Relaxed structures: In0.0625Al0.375Ga0.5625As/AlAs on GaAs(001)

Each layer is strained to the substrate's lattice, and an alloy is one quasirandom cell.

A superlattice of the two layers (Al33As48Ga13In2), relaxed in r2SCAN:
96
Lattice="7.9917 0 0 0 7.9917 0 0 0 34.1749" pbc="T T T"
Ga 0.001 3.997 0.724
Ga 3.996 3.997 0.733
Ga 3.994 7.99 0.734
In 7.989 7.991 0.725
As 2.087 0.003 2.24
As 5.9 0 2.243
As 1.997 3.992 2.158
As 5.996 3.995 2.158
Al 2.011 2.014 3.612
Al 5.98 2.015 3.606
Ga 2.015 5.976 3.604
Al 5.983 5.976 3.602
As 3.997 2.012 5.032
As 7.991 1.998 5.012
As 0 5.993 5.01
As 4 5.98 5.03
Al 0 3.997 6.433
Ga 3.994 3.998 6.443
Al 0 7.99 6.434
Ga 3.994 7.99 6.441
As 2.007 3.995 7.843
As 5.984 3.994 7.842
As 1.996 0 7.862
As 5.996 0.001 7.862
Ga 2.018 2.011 9.272
Al 5.974 2.011 9.268
Ga 2.018 5.981 9.268
Ga 5.976 5.98 9.266
As 7.989 2.087 10.633
As 0.001 5.911 10.636
As 3.997 1.995 10.72
As 3.997 5.995 10.717
Ga 0.003 3.999 12.135
Ga 3.995 3.997 12.14
Ga 3.993 7.989 12.15
In 7.991 0.003 12.156
As 1.999 3.994 13.569
As 5.995 3.996 13.566
As 2.092 0.003 13.664
As 5.895 0.001 13.665
Al 2.018 2.02 15.028
Al 5.975 2.02 15.022
Ga 2.019 5.972 15.024
Al 5.976 5.972 15.018
As -0.001 2.002 16.419
As 7.99 5.99 16.421
As 3.998 2.023 16.462
As 4.002 5.971 16.463
Al 0.002 0.001 17.839
Al 3.995 0.001 17.85
Al 0.002 3.996 17.847
Al 3.995 3.996 17.893
As 1.995 0 19.266
As 1.987 3.996 19.284
As 6.006 3.997 19.282
As 5.998 7.991 19.265
Al 1.994 1.994 20.691
Al 5.998 1.994 20.69
Al 1.994 5.998 20.691
Al 5.998 5.998 20.691
As 0 1.996 22.11
As 3.996 1.997 22.104
As 0 5.996 22.111
As 3.996 5.994 22.105
Al 0 0 23.525
Al 3.996 0 23.523
Al 0 3.996 23.525
Al 3.996 3.996 23.524
As 1.996 0 24.939
As 5.996 0 24.939
As 1.997 3.996 24.944
As 5.994 3.996 24.944
Al 1.994 1.994 26.358
Al 5.997 1.994 26.358
Al 1.994 5.997 26.358
Al 5.997 5.997 26.358
As 0 1.995 27.784
As 3.996 1.987 27.767
As 0 5.997 27.784
As 3.996 6.005 27.767
Al 0 0 29.21
Al 3.996 0 29.202
Al 0 3.996 29.199
Al 3.995 3.996 29.158
As 2.001 0 30.63
As 5.99 0 30.63
As 2.021 3.995 30.589
As 5.97 3.995 30.589
Al 2.018 2.016 32.027
Al 5.972 2.017 32.028
Al 2.018 5.975 32.027
Al 5.973 5.975 32.026
As 0 2.093 33.386
As 7.991 5.899 33.385
As 3.994 1.998 33.48
As 3.995 5.993 33.478
